Relaxed surfaces of Ni2WC8N8 (I4/mcm)

Miller indices refer to the conventional cell with roughly a = 10.9 Å, c = 12.7 Å. A slab's termination, or an adsorbate's site, needn't be the most stable one. Unless it was free, the lattice is the bulk crystal's, which may come from another functional.

A (101) slab with CO added as an adsorbate (33 C, 32 N, 8 Ni, 1 O and 4 W atoms), relaxed in r2SCAN with the first 40 atoms held:
78
Lattice="9.9481 0 0 4.0148 9.102 0 0 0 32.6854" pbc="T T F"
N 8.823 3.107 6.882
C 8.376 4.203 6.981
C 7.786 5.363 7.215
N 7.193 6.359 7.45
Ni 8.937 1.941 8.341
N 10.767 2.101 8.335
N 7.1 1.943 8.434
C 5.967 2.097 8.64
C 1.939 2.288 8.605
C 3.676 0.48 9.013
C 4.752 4.493 8.998
N 5.331 5.501 8.975
Ni 6.394 6.966 9.002
N 7.452 8.443 9.014
W 3.928 2.555 9.19
N 9.039 0.964 9.909
C 2.714 3.719 10.387
N 5.622 7.542 10.581
C 9.284 0.591 10.979
C 4.416 1.988 11.046
N 2.011 4.32 11.094
C 5.09 8.044 11.48
N 4.695 1.667 12.133
N 11.896 6.509 12.426
Ni 11.058 4.903 12.547
C 12.568 7.443 12.542
N 10.357 3.233 12.723
C 10.143 2.098 12.789
W 13.868 9.087 12.956
C 7.824 0.587 13.31
C 1.959 0.392 13.429
N 6.703 0.801 13.502
N 3.075 0.557 13.686
Ni 4.887 0.753 13.675
N 10.28 5.437 14.102
C 4.455 7.436 14.217
C 9.641 0.588 14.998
N 4.706 6.622 15.001
C 10.078 5.782 15.187
N 9.08 8.849 15.184
C 9.333 8.031 15.962
N 9.424 0.943 16.079
Ni 4.891 5.618 16.51
N 6.704 5.796 16.47
N 3.077 5.576 16.691
C 7.821 5.965 16.722
C 11.903 5.795 16.871
W 9.868 6.387 17.219
C 9.59 4.272 17.422
N 9.387 3.135 17.5
C 11.149 8.048 17.634
Ni 8.683 1.465 17.67
N 11.829 8.975 17.765
N 5.09 4.737 18.075
C 8.644 7.395 18.658
C 5.382 4.384 19.141
N 7.851 2.016 19.188
C 10.476 5.848 19.197
N 8.048 7.89 19.518
C 7.178 2.583 19.949
N 10.762 5.534 20.274
N 4.194 1.008 20.823
C 4.821 1.982 20.898
Ni 7.238 8.586 20.994
W 5.923 3.801 21.127
N 6.315 7.036 21.203
C 6.118 5.892 21.255
C 7.926 4.264 21.563
C 3.883 4.404 21.605
N 2.76 4.628 21.804
N 9.031 4.477 21.881
Ni 10.855 4.651 21.87
N 2.422 0.239 22.437
C 1.889 1.197 22.847
C 6.044 3.211 23.059
C 1.372 2.362 23.229
N 10.967 3.483 23.337
O 6.051 2.861 24.153

A (101) slab (32 C, 32 N, 8 Ni and 4 W atoms), relaxed in r2SCAN with the first 40 atoms held:
76
Lattice="9.9481 0 0 4.0148 9.102 0 0 0 32.6854" pbc="T T F"
N 8.823 3.107 6.882
C 8.376 4.203 6.981
C 7.786 5.363 7.215
N 7.193 6.359 7.45
Ni 8.937 1.941 8.341
N 10.767 2.101 8.335
N 7.1 1.943 8.434
C 5.967 2.097 8.64
C 1.939 2.288 8.605
C 3.676 0.48 9.013
C 4.752 4.493 8.998
N 5.331 5.501 8.975
Ni 6.394 6.966 9.002
N 7.452 8.443 9.014
W 3.928 2.555 9.19
N 9.039 0.964 9.909
C 2.714 3.719 10.387
N 5.622 7.542 10.581
C 9.284 0.591 10.979
C 4.416 1.988 11.046
N 2.011 4.32 11.094
C 5.09 8.044 11.48
N 4.695 1.667 12.133
N 11.896 6.509 12.426
Ni 11.058 4.903 12.547
C 12.568 7.443 12.542
N 10.357 3.233 12.723
C 10.143 2.098 12.789
W 13.868 9.087 12.956
C 7.824 0.587 13.31
C 1.959 0.392 13.429
N 6.703 0.801 13.502
N 3.075 0.557 13.686
Ni 4.887 0.753 13.675
N 10.28 5.437 14.102
C 4.455 7.436 14.217
C 9.641 0.588 14.998
N 4.706 6.622 15.001
C 10.078 5.782 15.187
N 9.08 8.849 15.184
C 9.332 8.037 15.97
N 9.441 0.93 16.085
Ni 4.884 5.619 16.513
N 6.696 5.817 16.502
N 3.069 5.564 16.683
C 7.812 5.98 16.76
C 11.895 5.778 16.874
W 9.867 6.381 17.23
C 9.574 4.269 17.392
N 9.358 3.134 17.458
Ni 8.661 1.463 17.637
C 11.17 8.023 17.647
N 11.844 8.956 17.763
N 5.076 4.714 18.06
C 8.706 7.421 18.715
N 7.755 2.047 19.084
C 5.355 4.382 19.144
C 10.435 5.763 19.206
N 8.184 7.92 19.621
C 7.051 2.648 19.79
N 10.674 5.381 20.274
W 5.843 3.8 20.997
C 5.05 1.852 21.223
C 6.11 5.872 21.178
N 6.358 7.009 21.189
Ni 7.426 8.478 21.216
N 4.484 0.836 21.259
C 3.801 4.249 21.54
C 7.831 4.049 21.581
N 2.667 4.4 21.742
N 8.952 4.234 21.848
Ni 10.78 4.394 21.838
N 6.628 9.071 22.777
C 2.011 0.963 22.998
C 1.409 2.123 23.199
N 10.902 3.216 23.287

A (101) slab (32 C, 32 N, 8 Ni and 4 W atoms), relaxed in HSE06+D4 with the first 40 atoms held:
76
Lattice="9.9481 0 0 4.0148 9.102 0 0 0 32.6854" pbc="T T F"
N 8.823 3.107 6.882
C 8.376 4.203 6.981
C 7.786 5.363 7.215
N 7.193 6.359 7.45
Ni 8.937 1.941 8.341
N 10.767 2.101 8.335
N 7.1 1.943 8.434
C 5.967 2.097 8.64
C 1.939 2.288 8.605
C 3.676 0.48 9.013
C 4.752 4.493 8.998
N 5.331 5.501 8.975
Ni 6.394 6.966 9.002
N 7.452 8.443 9.014
W 3.928 2.555 9.19
N 9.039 0.964 9.909
C 2.714 3.719 10.387
N 5.622 7.542 10.581
C 9.284 0.591 10.979
C 4.416 1.988 11.046
N 2.011 4.32 11.094
C 5.09 8.044 11.48
N 4.695 1.667 12.133
N 11.896 6.509 12.426
Ni 11.058 4.903 12.547
C 12.568 7.443 12.542
N 10.357 3.233 12.723
C 10.143 2.098 12.789
W 13.868 9.087 12.956
C 7.824 0.587 13.31
C 1.959 0.392 13.429
N 6.703 0.801 13.502
N 3.075 0.557 13.686
Ni 4.887 0.753 13.675
N 10.28 5.437 14.102
C 4.455 7.436 14.217
C 9.641 0.588 14.998
N 4.706 6.622 15.001
C 10.078 5.782 15.187
N 9.08 8.849 15.184
C 9.329 8.037 15.96
N 9.435 0.931 16.076
Ni 4.883 5.608 16.52
N 6.709 5.801 16.503
N 3.054 5.56 16.689
C 7.82 5.975 16.74
C 11.888 5.782 16.871
W 9.866 6.389 17.215
C 9.582 4.282 17.384
N 9.363 3.155 17.461
Ni 8.646 1.477 17.637
C 11.16 8.028 17.637
N 11.824 8.958 17.766
N 5.072 4.697 18.08
C 8.693 7.429 18.671
N 7.729 2.073 19.091
C 5.338 4.357 19.155
C 10.426 5.787 19.184
N 8.152 7.928 19.556
C 7.035 2.657 19.812
N 10.655 5.404 20.246
W 5.821 3.8 21.021
C 6.08 5.872 21.147
N 6.337 7.001 21.121
Ni 7.388 8.481 21.119
N 4.45 0.843 21.19
C 5.01 1.856 21.158
C 3.766 4.263 21.514
C 7.812 4.082 21.569
N 2.64 4.431 21.723
N 8.923 4.301 21.828
Ni 10.75 4.456 21.803
N 2.514 0.044 22.644
C 1.912 0.985 22.973
C 1.322 2.158 23.234
N 10.862 3.254 23.282

A (110) slab (32 C, 32 N, 8 Ni and 4 W atoms), relaxed in r2SCAN with the first 34 atoms held:
76
Lattice="9.9481 0 0 -1.9186 9.7614 0 0 0 29.4496" pbc="T T F"
Ni 9.179 0.633 12.207
Ni 4.784 4.248 12.207
N 0.103 1.565 13.503
N 3.912 3.315 13.503
N 5.531 5.284 13.503
N 6.514 9.358 13.503
C 0.748 1.918 14.397
C 3.267 2.962 14.397
C 5.753 5.985 14.397
C 6.292 8.657 14.397
N 1.239 5.514 15.134
N -0.762 7.16 15.134
Ni 1.048 7.321 15.053
N 2.858 7.482 15.134
N 0.857 9.128 15.134
C 2.519 0.462 15.408
C 1.496 4.419 15.408
C 8.062 7.201 15.408
C 3.982 7.441 15.408
W 2.007 2.44 16.049
W 6.022 7.321 16.049
C 4.048 2.32 16.69
C -0.033 2.561 16.69
C 6.534 5.342 16.69
C 5.511 9.3 16.69
N 7.173 0.633 16.964
N 5.171 2.279 16.964
Ni 6.981 2.44 17.045
N 8.792 2.601 16.964
N 6.79 4.248 16.964
C 1.738 1.104 17.701
C 2.277 3.777 17.701
C 4.763 6.799 17.701
C 7.282 7.843 17.701
Ni 6.981 2.44 7.479
N 7.195 0.63 7.553
N 5.164 2.301 7.553
N 8.799 2.58 7.553
N 6.768 4.251 7.553
Ni 1.048 7.321 7.733
C 4.036 2.424 7.813
C -0.022 2.457 7.813
C 6.43 5.333 7.813
N 1.269 5.534 7.798
N -0.748 7.193 7.798
N 2.844 7.449 7.798
N 0.827 9.108 7.798
C 5.614 9.309 7.813
C 2.372 0.421 8.057
C 1.643 4.46 8.057
C 3.97 7.289 8.057
C 8.074 7.353 8.057
W 2.007 2.44 8.442
W 6.022 7.321 8.442
C 0.91 1.779 10.053
C 3.105 3.102 10.053
C 5.585 6.116 10.053
C 6.459 8.526 10.053
N 0.208 1.475 10.933
N 3.807 3.405 10.933
N 5.422 5.37 10.933
N 6.622 9.273 10.933
N 1.509 0.44 18.624
N 2.505 4.441 18.624
N 4.155 6.447 18.624
N 7.889 8.195 18.624
Ni 3.439 5.355 19.946
Ni -1.342 9.287 19.946
N 1.227 0.766 21.183
C 1.725 1.839 21.17
C 2.289 3.041 21.17
N 2.788 4.115 21.183
N 4.529 6.232 21.183
C 5.487 6.928 21.17
C 6.558 7.714 21.17
N 7.515 8.41 21.183

A (211) slab (48 C, 48 N, 12 Ni and 6 W atoms), relaxed in r2SCAN with the first 42 atoms held:
114
Lattice="9.9481 0 0 2.0962 16.5353 0 0 0 28.1736" pbc="T T F"
N 5.531 9.431 11.618
C 6.681 0.179 11.733
C 3.267 6.961 11.905
N 6.514 14.243 12.02
C 2.519 4.276 12.172
C 10.696 6.036 12.391
N 3.912 7.688 12.533
N 2.776 3.434 12.923
W 7.941 1.409 12.953
C 6.292 14.038 13.137
Ni 4.784 9.116 13.247
N 10.051 6.139 13.346
C 10.548 15.894 13.305
C 5.901 1.813 13.465
C 9.981 1.6 13.576
N 10.805 14.797 13.571
N 4.777 1.976 13.688
N 1.156 1.691 13.838
Ni 2.967 1.871 13.835
C 8.21 3.36 13.795
N 5.531 10.635 13.913
N 8.432 4.396 14.261
Ni 10.996 13.159 14.339
N 2.858 13.34 14.336
C 5.753 11.671 14.379
N 9.186 13.055 14.485
N 3.158 0.233 14.603
C 3.982 13.431 14.597
C 8.062 13.218 14.709
N 3.912 8.892 14.828
Ni 9.179 5.915 14.927
C 5.511 15.672 14.869
C 7.671 0.993 15.037
W 6.022 13.622 15.221
N 11.187 11.597 15.25
N 10.051 7.343 15.641
C 3.267 8.995 15.783
C 1.496 10.755 16.001
N 7.449 0.787 16.154
C 10.696 8.07 16.268
C 7.282 14.852 16.441
N 8.432 5.6 16.555
N 2.093 5.826 7.33
N 3.504 10.342 8.345
C 4.67 10.315 8.265
N 2.032 12.356 8.353
C 2.069 5.79 8.489
C 6.85 7.809 8.491
C 2.201 14.719 8.467
N 2.748 15.744 8.485
C 8.674 10.439 8.579
C 11.399 13.47 8.579
N 6.931 6.655 8.66
W 6.636 9.871 8.729
Ni 1.696 10.592 8.706
N 9.816 10.672 8.685
C 10.047 13.747 9.037
Ni 1.131 0.919 9.058
N 1.747 2.599 9.449
C 6.635 11.839 9.355
N 9.009 14.049 9.444
N 1.652 8.842 9.499
Ni 6.989 5.161 9.666
N 6.698 12.945 9.736
N 5.167 5.186 9.81
N 8.801 5.331 9.774
C 1.815 3.67 9.919
C 9.913 5.493 10.048
C 1.734 7.777 9.96
C 4.05 5.38 10.052
N 9.858 0.874 10.372
Ni 7.532 14.347 10.501
W 2.014 5.69 10.636
C 6.074 9.616 10.602
N 7.113 3.674 10.71
N 8.239 15.91 11.099
C 9.188 1.088 11.291
C 7.403 2.853 11.47
C 6.56 12.178 16.703
C 4.775 13.943 16.883
N 7.82 15.656 17.075
W 2.001 9.341 17.537
N 6.85 11.357 17.464
C 7.888 5.416 17.572
Ni 6.43 0.685 17.672
N 4.104 14.157 17.802
C 4.05 9.538 18.125
C 9.912 9.651 18.122
C 2.281 7.254 18.213
C 2.199 11.361 18.255
N 7.264 2.087 18.436
N 5.162 9.7 18.4
N 8.796 9.845 18.363
Ni 6.974 9.87 18.508
N 4.952 0.983 18.729
N 2.362 6.189 18.675
N 2.267 12.432 18.724
C 7.326 3.193 18.818
C 3.915 1.285 19.136
Ni 2.884 14.113 19.115
W 7.325 5.161 19.444
Ni 2.318 4.44 19.468
N 4.146 4.359 19.489
N 7.032 8.377 19.516
C 2.563 1.562 19.595
C 5.288 4.593 19.595
C 1.813 0.313 19.706
C 7.112 7.223 19.684
C 1.946 9.242 19.685
N 3.362 15.823 19.687
N 1.982 2.675 19.821
N 10.457 4.689 19.828
C 9.292 4.717 19.908
N 1.922 9.205 20.843

A (001) slab (32 C, 32 N, 8 Ni and 4 W atoms), relaxed in r2SCAN:
76
Lattice="10.8651 0 0 0 10.8651 0 0 0 27.3795" pbc="T T F"
W 0 0 7.647
C 1.498 0.984 8.589
C 9.881 1.498 8.589
C 0.984 9.367 8.589
C 9.367 9.881 8.589
C 4.848 4.424 9.133
C 6.441 4.848 9.133
C 4.424 6.017 9.133
C 6.017 6.441 9.133
N 2.354 1.542 9.156
N 9.323 2.354 9.156
N 1.542 8.512 9.156
N 8.512 9.323 9.156
N 4.291 3.417 9.44
N 7.448 4.291 9.44
N 3.417 6.574 9.44
N 6.574 7.448 9.44
Ni 3.352 2.281 10.491
Ni 8.585 3.352 10.491
Ni 2.281 7.513 10.491
Ni 7.513 8.585 10.491
N 2.396 1.261 11.659
N 9.604 2.396 11.659
N 1.261 8.469 11.659
N 8.469 9.604 11.659
N 4.216 3.071 11.893
N 7.794 4.216 11.893
N 3.071 6.649 11.893
N 6.649 7.794 11.893
C 1.604 0.759 12.335
C 10.106 1.604 12.335
C 0.759 9.262 12.335
C 9.262 10.106 12.335
C 4.689 3.837 12.621
C 7.028 4.689 12.621
C 3.837 6.176 12.621
C 6.176 7.028 12.621
W 0 0 13.537
W 5.433 5.433 13.843
C 9.27 0.743 14.758
C 0.743 1.595 14.758
C 10.122 9.27 14.758
C 1.595 10.122 14.758
C 6.191 3.829 15.044
C 3.829 4.674 15.044
C 7.036 6.191 15.044
C 4.674 7.036 15.044
N 8.504 1.216 15.487
N 1.216 2.361 15.487
N 9.649 8.504 15.487
N 2.361 9.649 15.487
N 6.694 3.036 15.721
N 3.036 4.171 15.721
N 7.829 6.694 15.721
N 4.171 7.829 15.721
Ni 7.713 2.081 16.889
Ni 2.081 3.152 16.889
Ni 8.784 7.713 16.889
Ni 3.152 8.784 16.889
N 8.849 1.141 17.939
N 1.141 2.016 17.939
N 9.724 8.849 17.939
N 2.016 9.724 17.939
C 9.857 0.584 18.246
C 0.584 1.009 18.246
N 6.975 3.079 18.223
N 3.079 3.89 18.223
N 7.786 6.975 18.223
N 3.89 7.786 18.223
C 10.281 9.857 18.246
C 1.009 10.281 18.246
C 6.416 3.935 18.791
C 3.935 4.449 18.791
C 6.93 6.416 18.791
C 4.449 6.93 18.791
W 5.433 5.433 19.732

A (112) slab (48 C, 48 N, 12 Ni and 6 W atoms), relaxed in r2SCAN with the first 52 atoms held:
114
Lattice="9.9481 0 0 0 15.3656 0 0 0 29.0209" pbc="T T F"
C 3.089 1.652 11.89
C 3.089 6.031 11.89
C 9.738 8.324 12.291
N 8.614 8.598 12.251
N 8.614 14.451 12.251
C 9.738 14.725 12.291
W 1.83 0 12.412
W 1.83 7.683 12.412
Ni 6.804 8.679 12.412
Ni 6.804 14.37 12.412
C 3.87 8.324 12.532
C 3.87 14.725 12.532
N 4.994 8.598 12.573
N 4.994 14.451 12.573
C 0.57 1.652 12.934
C 0.57 6.031 12.934
N 9.874 2.546 13.287
N 9.874 5.137 13.287
C 1.56 9.335 13.748
C 1.56 13.714 13.748
Ni 9.001 3.841 14.219
N 6.995 8.598 14.219
N 6.995 14.451 14.219
C 2.341 0.641 14.39
C 2.341 7.042 14.39
N 1.338 10.228 14.449
N 1.338 12.82 14.449
N 8.254 2.546 15.255
N 8.254 5.137 15.255
C 7.252 8.324 15.314
C 7.252 14.725 15.314
N 2.598 0.915 15.485
N 2.598 6.768 15.485
Ni 0.592 11.524 15.485
C 8.033 1.652 15.956
C 8.033 6.031 15.956
N 9.667 10.228 16.417
N 9.667 12.82 16.417
C 9.023 9.335 16.77
C 9.023 13.714 16.77
N 4.599 0.915 17.131
N 4.599 6.768 17.131
C 5.723 0.641 17.172
C 5.723 7.042 17.172
W 7.763 0 17.292
Ni 2.789 0.996 17.292
Ni 2.789 6.687 17.292
W 7.763 7.683 17.292
C 9.803 0.641 17.413
C 9.803 7.042 17.413
N 0.979 0.915 17.453
N 0.979 6.768 17.453
N 8.948 0.368 7.147
N 2.558 0.549 7.117
C 3.726 0.461 7.123
N 2.558 7.134 7.117
C 3.726 7.222 7.123
N 8.948 7.315 7.147
C 7.784 0.21 7.37
C 7.784 7.473 7.37
Ni 0.735 0.556 7.491
Ni 0.735 7.127 7.491
W 5.788 0.058 7.722
W 5.788 7.625 7.722
C 4.762 9.383 8.075
C 4.762 13.665 8.075
N 4.08 10.244 8.457
N 4.08 12.805 8.457
C 5.521 1.69 8.849
C 5.521 5.993 8.849
N 0.972 0.705 9.295
N 0.972 6.978 9.295
Ni 3.201 11.524 9.379
C 6.422 8.26 9.524
C 6.422 14.788 9.524
N 5.331 2.554 9.608
N 5.331 5.129 9.608
C 1.288 0.561 10.403
C 1.288 7.122 10.403
N 2.414 10.229 10.393
N 2.414 12.819 10.393
Ni 4.597 3.841 10.622
N 6.635 8.625 10.611
N 6.635 14.424 10.611
C 2.146 9.342 11.088
C 2.146 13.706 11.088
N 3.732 2.552 11.553
N 3.732 5.131 11.553
C 6.546 9.357 17.864
C 6.546 13.691 17.864
N 5.913 10.257 18.233
N 5.913 12.792 18.233
C 7.414 1.653 18.646
C 7.414 6.03 18.646
N 3.183 0.915 19.045
N 3.183 6.767 19.045
Ni 4.981 11.524 19.131
C 8.375 8.353 19.242
C 8.375 14.695 19.242
N 7.097 2.549 19.313
N 7.097 5.134 19.313
C 3.824 0.363 19.96
C 3.824 7.32 19.96
N 4.181 9.928 19.951
N 4.181 13.121 19.951
C 4.049 8.781 20.086
C 4.049 14.267 20.086
Ni 6.16 3.841 20.206
N 8.7 8.684 20.306
N 8.7 14.365 20.306
C 4.591 1.379 20.724
C 4.591 6.304 20.724
N 5.141 2.39 20.883
N 5.141 5.293 20.883

A (112) slab (48 C, 48 N, 12 Ni and 6 W atoms), relaxed in r2SCAN with the first 88 atoms held:
114
Lattice="9.9481 0 0 0 15.3656 0 0 0 33.2185" pbc="T T F"
C 3.804 0.641 11.608
N 2.681 0.915 11.568
N 2.681 6.768 11.568
C 3.804 7.042 11.608
W 5.845 0 11.729
Ni 0.87 0.996 11.729
Ni 0.87 6.687 11.729
W 5.845 7.683 11.729
C 7.885 0.641 11.849
C 7.885 7.042 11.849
N 9.008 0.915 11.89
N 9.008 6.768 11.89
C 4.585 9.335 12.251
C 4.585 13.714 12.251
N 3.94 10.228 12.604
N 3.94 12.82 12.604
C 5.575 1.652 13.065
C 5.575 6.031 13.065
N 1.062 0.915 13.536
N 1.062 6.768 13.536
Ni 3.068 11.524 13.536
C 6.356 8.324 13.707
C 6.356 14.725 13.707
N 5.353 2.546 13.766
N 5.353 5.137 13.766
C 1.318 0.641 14.631
C 1.318 7.042 14.631
N 2.321 10.228 14.572
N 2.321 12.82 14.572
Ni 4.606 3.841 14.802
N 6.613 8.598 14.802
N 6.613 14.451 14.802
C 2.099 9.335 15.273
C 2.099 13.714 15.273
N 3.734 2.546 15.734
N 3.734 5.137 15.734
C 3.089 1.652 16.087
C 3.089 6.031 16.087
N 8.614 8.598 16.448
N 8.614 14.451 16.448
C 9.738 8.324 16.489
C 9.738 14.725 16.489
W 1.83 0 16.609
W 1.83 7.683 16.609
Ni 6.804 8.679 16.609
Ni 6.804 14.37 16.609
C 3.87 8.324 16.729
C 3.87 14.725 16.729
N 4.994 8.598 16.77
N 4.994 14.451 16.77
C 0.57 1.652 17.131
C 0.57 6.031 17.131
N 9.874 2.546 17.484
N 9.874 5.137 17.484
C 1.56 9.335 17.946
C 1.56 13.714 17.946
Ni 9.001 3.841 18.417
N 6.995 8.598 18.417
N 6.995 14.451 18.417
C 2.341 0.641 18.588
C 2.341 7.042 18.588
N 1.338 10.228 18.647
N 1.338 12.82 18.647
N 8.254 2.546 19.453
N 8.254 5.137 19.453
C 7.252 8.324 19.511
C 7.252 14.725 19.511
N 2.598 0.915 19.683
N 2.598 6.768 19.683
Ni 0.592 11.524 19.682
C 8.033 1.652 20.154
C 8.033 6.031 20.154
N 9.667 10.228 20.615
N 9.667 12.82 20.615
C 9.023 9.335 20.968
C 9.023 13.714 20.968
N 4.599 0.915 21.329
N 4.599 6.768 21.329
C 5.723 0.641 21.37
C 5.723 7.042 21.37
W 7.763 0 21.49
Ni 2.789 0.996 21.49
Ni 2.789 6.687 21.49
W 7.763 7.683 21.49
C 9.803 0.641 21.61
C 9.803 7.042 21.61
N 0.979 0.915 21.651
N 0.979 6.768 21.651
N 8 2.557 7.729
N 8 5.125 7.729
C 8.891 2.045 8.33
C 8.891 5.637 8.33
Ni 6.917 3.841 8.556
C 9.794 1.54 9.156
C 9.794 6.143 9.156
N 6.095 2.387 9.476
N 6.095 5.296 9.476
N 0.627 1.057 9.897
N 0.627 6.626 9.897
C 5.965 1.433 10.14
C 5.965 6.25 10.14
C 7.643 1.433 23.079
C 7.643 6.25 23.079
N 3.032 1.057 23.322
N 3.032 6.626 23.322
N 7.513 2.387 23.743
N 7.513 5.296 23.743
C 3.814 1.54 24.062
C 3.814 6.143 24.062
Ni 6.691 3.841 24.663
C 4.717 2.045 24.888
C 4.717 5.637 24.888
N 5.608 2.557 25.49
N 5.608 5.125 25.49

A (100) slab (32 C, 32 N, 8 Ni and 4 W atoms), relaxed in r2SCAN with the first 26 atoms held:
76
Lattice="10.8651 0 0 0 12.6395 0 0 0 25.137" pbc="T T F"
W 5.433 3.16 11.181
W 5.433 9.48 11.181
C 7.054 1.957 11.896
C 3.811 4.363 11.896
C 3.811 8.276 11.896
C 7.054 10.683 11.896
N 7.88 1.274 12.334
N 2.986 5.045 12.334
N 2.986 7.594 12.334
N 7.88 11.365 12.334
C 4.718 1.957 12.803
C 6.148 4.363 12.803
C 6.148 8.276 12.803
C 4.718 10.683 12.803
Ni 8.853 0 13.193
Ni 2.012 6.32 13.193
N 4.279 1.274 13.628
N 6.586 5.045 13.628
N 6.586 7.594 13.628
N 4.279 11.365 13.628
N 9.712 1.274 14.167
N 1.153 5.045 14.167
N 1.153 7.594 14.167
N 9.712 11.365 14.167
Ni 3.421 0 14.602
Ni 7.445 6.32 14.602
Ni 7 0 7.847
Ni 3.865 6.32 7.847
N 6.636 1.553 8.592
N 4.23 4.766 8.592
N 4.23 7.873 8.592
N 6.636 11.086 8.592
C 6.185 2.091 9.529
C 4.68 4.229 9.529
C 4.68 8.41 9.529
C 6.185 10.549 9.529
Ni 1.561 0 10.137
N 0.285 1.34 10.113
C 0.101 2.503 10.129
C 10.764 3.817 10.129
N 10.58 4.979 10.113
Ni 9.304 6.32 10.137
N 10.58 7.66 10.113
C 10.764 8.822 10.129
C 0.101 10.137 10.129
N 0.285 11.299 10.113
N 2.876 1.295 10.244
N 7.989 5.025 10.244
N 7.989 7.614 10.244
N 2.876 11.345 10.244
C 3.795 1.936 10.54
C 7.07 4.384 10.54
C 7.07 8.255 10.54
C 3.795 10.704 10.54
C 10.138 1.902 15.05
C 0.727 4.418 15.05
C 0.727 8.222 15.05
C 10.138 10.737 15.05
N 2.415 1.255 15.422
N 8.45 5.065 15.422
N 8.45 7.575 15.422
N 2.415 11.384 15.422
C 1.573 1.936 15.831
C 9.292 4.384 15.831
C 9.292 8.255 15.831
C 1.573 10.704 15.831
W 0 3.16 16.53
W 0 9.48 16.53
C 9.279 2.642 17.764
C 1.586 3.677 17.764
C 1.586 8.962 17.764
C 9.279 9.997 17.764
N 8.435 2.35 18.514
N 2.43 3.97 18.514
N 2.43 8.67 18.514
N 8.435 10.29 18.514

A (100) slab (32 C, 32 N, 8 Ni and 4 W atoms), relaxed in r2SCAN with the first 26 atoms held:
76
Lattice="10.8651 0 0 0 12.6395 0 0 0 25.137" pbc="T T F"
W 5.433 3.16 11.181
W 5.433 9.48 11.181
C 7.054 1.957 11.896
C 3.811 4.363 11.896
C 3.811 8.276 11.896
C 7.054 10.683 11.896
N 7.88 1.274 12.334
N 2.986 5.045 12.334
N 2.986 7.594 12.334
N 7.88 11.365 12.334
C 4.718 1.957 12.803
C 6.148 4.363 12.803
C 6.148 8.276 12.803
C 4.718 10.683 12.803
Ni 8.853 0 13.193
Ni 2.012 6.32 13.193
N 4.279 1.274 13.628
N 6.586 5.045 13.628
N 6.586 7.594 13.628
N 4.279 11.365 13.628
N 9.712 1.274 14.167
N 1.153 5.045 14.167
N 1.153 7.594 14.167
N 9.712 11.365 14.167
Ni 3.421 0 14.602
Ni 7.445 6.32 14.602
Ni 6.979 0 7.844
Ni 3.886 6.32 7.844
N 6.624 1.562 8.579
N 4.241 4.757 8.579
N 4.241 7.882 8.579
N 6.624 11.077 8.579
C 6.181 2.096 9.521
C 4.684 4.224 9.521
C 4.684 8.416 9.521
C 6.181 10.544 9.521
Ni 1.55 0 10.193
N 0.273 1.339 10.204
C 0.103 2.504 10.226
C 10.762 3.816 10.226
N 10.593 4.981 10.204
Ni 9.315 6.32 10.193
N 10.593 7.658 10.204
C 10.762 8.823 10.226
C 0.103 10.136 10.226
N 0.273 11.301 10.204
N 2.869 1.295 10.264
N 7.996 5.025 10.264
N 7.996 7.615 10.264
N 2.869 11.345 10.264
C 3.792 1.937 10.545
C 7.073 4.383 10.545
C 7.073 8.256 10.545
C 3.792 10.703 10.545
C 10.136 1.902 15.051
C 0.729 4.417 15.051
C 0.729 8.222 15.051
C 10.136 10.737 15.051
N 2.415 1.256 15.421
N 8.45 5.064 15.421
N 8.45 7.575 15.421
N 2.415 11.384 15.421
C 1.573 1.936 15.831
C 9.292 4.384 15.831
C 9.292 8.255 15.831
C 1.573 10.704 15.831
W 0 3.16 16.531
W 0 9.48 16.531
C 9.28 2.645 17.768
C 1.585 3.675 17.768
C 1.585 8.965 17.768
C 9.28 9.994 17.768
N 8.434 2.351 18.515
N 2.431 3.969 18.515
N 2.431 8.67 18.515
N 8.434 10.289 18.515

A (101) slab (16 C, 16 N, 4 Ni and 2 W atoms), relaxed in RPBE with the first 18 atoms held:
38
Lattice="10.0667 0 0 4.0708 9.207 0 0 0 24.5646" pbc="T T F"
C 3.684 0.449 10.443
C 5.233 4.27 10.645
N 7.535 8.512 10.557
Ni 6.775 6.838 10.74
N 5.888 5.221 10.833
N 9.185 0.812 11.249
C 2.688 3.701 11.539
C 4.472 2.051 12.231
N 5.888 7.44 12.244
C 9.445 0.457 12.333
N 2.033 4.275 12.32
C 5.233 8.013 13.026
N 4.732 1.695 13.315
N 12.1 6.494 13.732
Ni 11.212 4.876 13.825
C 12.755 7.445 13.919
N 10.453 3.202 14.007
C 10.233 2.059 14.122
N 8.959 2.958 8.127
C 8.616 4.089 8.346
C 8.126 5.251 8.779
N 7.598 6.255 9.151
N 0.874 1.873 9.518
N 7.143 1.661 9.579
Ni 9.059 1.712 9.585
C 5.993 1.881 9.718
C 2.006 2.12 9.749
W 3.999 2.525 10.362
W 13.989 9.19 14.202
C 1.845 0.388 14.816
C 7.925 0.627 14.847
N 2.977 0.634 15.046
Ni 4.858 0.796 14.98
N 6.774 0.846 14.985
N 10.39 5.459 15.413
C 9.862 6.463 15.785
C 9.372 7.626 16.219
N 9.029 8.756 16.437

A (101) slab with H added as an adsorbate (16 C, 1 H, 16 N, 4 Ni and 2 W atoms), relaxed in RPBE with the first 24 atoms held:
39
Lattice="10.0667 0 0 4.0708 9.207 0 0 0 24.5646" pbc="T T F"
N 8.959 2.958 6.877
C 8.616 4.089 7.096
C 8.126 5.251 7.529
N 7.598 6.255 7.901
N 7.143 1.661 8.329
Ni 9.059 1.712 8.335
N 0.874 1.873 8.268
C 5.993 1.881 8.468
C 2.006 2.12 8.499
W 3.999 2.525 9.112
C 3.684 0.449 9.193
N 7.535 8.512 9.307
C 5.233 4.27 9.395
Ni 6.775 6.838 9.49
N 5.888 5.221 9.583
N 9.185 0.812 9.999
C 2.688 3.701 10.289
C 4.472 2.051 10.981
N 5.888 7.44 10.994
C 9.445 0.457 11.083
N 2.033 4.275 11.07
C 5.233 8.013 11.776
N 4.732 1.695 12.065
N 12.1 6.494 12.482
Ni 11.096 4.946 12.486
C 12.845 7.369 12.732
N 10.37 3.258 12.836
C 10.178 2.099 12.949
W 13.993 9.187 12.953
C 1.868 0.322 13.518
C 7.896 0.508 13.543
N 6.731 0.642 13.63
N 3.022 0.494 13.675
Ni 4.875 0.654 13.676
N 9.98 5.852 13.704
C 9.54 6.667 14.417
N 8.965 8.914 15.249
C 9.141 7.657 15.408
H 9.047 7.224 16.42
